Relaxed surfaces of CaTaNO2 (Pna21)

Miller indices refer to the conventional cell with roughly a = 5.5 Å, b = 5.5 Å, c = 8.2 Å. A slab's termination, or an adsorbate's site, needn't be the most stable one. Unless it was free, the lattice is the bulk crystal's, which may come from another functional.

A (001) slab (8 Ca, 8 N, 16 O and 8 Ta atoms), relaxed in r2SCAN with the first 20 atoms held:
40
Lattice="5.4459 0 0 0 5.4422 0 0 0 29.745" pbc="T T F"
Ca 0.026 0.041 11.66
Ca 2.697 2.762 11.66
N 0.127 2.69 11.769
N 2.596 5.411 11.769
Ta 2.715 0.011 13.656
Ta 0.008 2.732 13.656
O 3.697 1.762 13.752
O 4.472 4.483 13.752
O 0.992 1.005 13.935
O 1.731 3.726 13.935
Ca 2.749 2.68 15.81
Ca 5.419 5.401 15.81
N 2.85 0.032 15.919
N 5.319 2.753 15.919
Ta 5.438 2.71 17.807
Ta 2.731 5.431 17.807
O 0.974 0.959 17.902
O 1.749 3.68 17.902
O 3.715 1.716 18.085
O 4.454 4.437 18.085
N 2.842 0.038 7.6
Ca 2.798 2.666 7.64
N 5.327 2.759 7.6
Ca 5.371 5.387 7.64
Ta 0.001 2.708 9.478
Ta 2.722 5.429 9.478
O 0.955 0.943 9.586
O 1.768 3.664 9.586
O 3.697 1.737 9.739
O 4.471 4.458 9.739
Ca 5.444 0.042 20.026
N 0.163 2.685 20.045
Ca 2.725 2.763 20.026
N 2.56 5.406 20.045
Ta 0.037 2.717 21.882
Ta 2.686 5.438 21.882
O 3.828 1.607 22.023
O 4.341 4.328 22.023
O 1.08 1.07 22.242
O 1.643 3.791 22.242

A (110) slab (12 Ca, 12 N, 24 O and 12 Ta atoms), relaxed in r2SCAN with the first 20 atoms held:
60
Lattice="7.699 0 0 0 8.3003 0 0 0 25.2494" pbc="T T F"
O 6.284 0.109 11.398
Ca 0.045 1.984 11.418
O 6.33 4.076 11.417
O 1.41 4.259 11.417
Ca 3.837 6.135 11.36
Ca 7.649 6.135 11.397
O 1.364 8.226 11.397
Ca 3.857 1.984 11.455
O 3.856 4.259 12.82
O 3.836 8.226 12.774
N 1.989 2.093 13.22
Ta 1.934 3.981 13.334
Ta 5.772 3.981 13.345
N 5.883 6.243 13.264
Ta 1.907 8.131 13.33
Ta 5.768 8.131 13.319
N 5.658 2.093 13.4
N 1.853 6.243 13.444
O 7.685 0.109 13.844
O 0.006 4.076 13.89
O 2.174 0.34 7.564
O 2.519 3.92 7.582
O 5.519 4.469 7.573
O 5.176 8.074 7.566
Ca 3.892 6.021 7.738
Ca 3.809 1.878 7.758
Ca 0.211 1.959 7.915
Ca 7.475 6.107 7.911
O 0.053 4.123 8.925
O 7.646 8.232 8.901
N 5.814 2.064 9.306
N 1.949 6.219 9.321
Ta 1.984 3.979 9.444
Ta 5.792 3.978 9.434
Ta 1.907 8.139 9.422
Ta 5.708 8.141 9.429
N 5.803 6.232 9.648
N 1.841 2.08 9.654
O 3.804 0.066 9.973
O 3.896 4.14 10.001
O 2.48 0.077 15.249
O 5.184 8.273 15.248
Ca 3.868 2.008 15.275
O 2.512 4.122 15.262
O 5.217 4.231 15.266
Ca 3.81 6.157 15.252
Ca 0.001 6.087 15.418
Ca 7.679 1.969 15.474
N 5.735 2.147 16.931
N 1.952 6.29 16.914
O 7.688 0.051 17.026
N 1.937 2.133 16.993
O 7.698 4.202 17.04
N 5.746 6.278 16.992
Ta 2.027 3.976 17.113
Ta 5.664 3.998 17.115
Ta 2.018 8.14 17.094
Ta 5.66 8.119 17.099
O 3.838 0.042 17.809
O 3.845 4.194 17.832
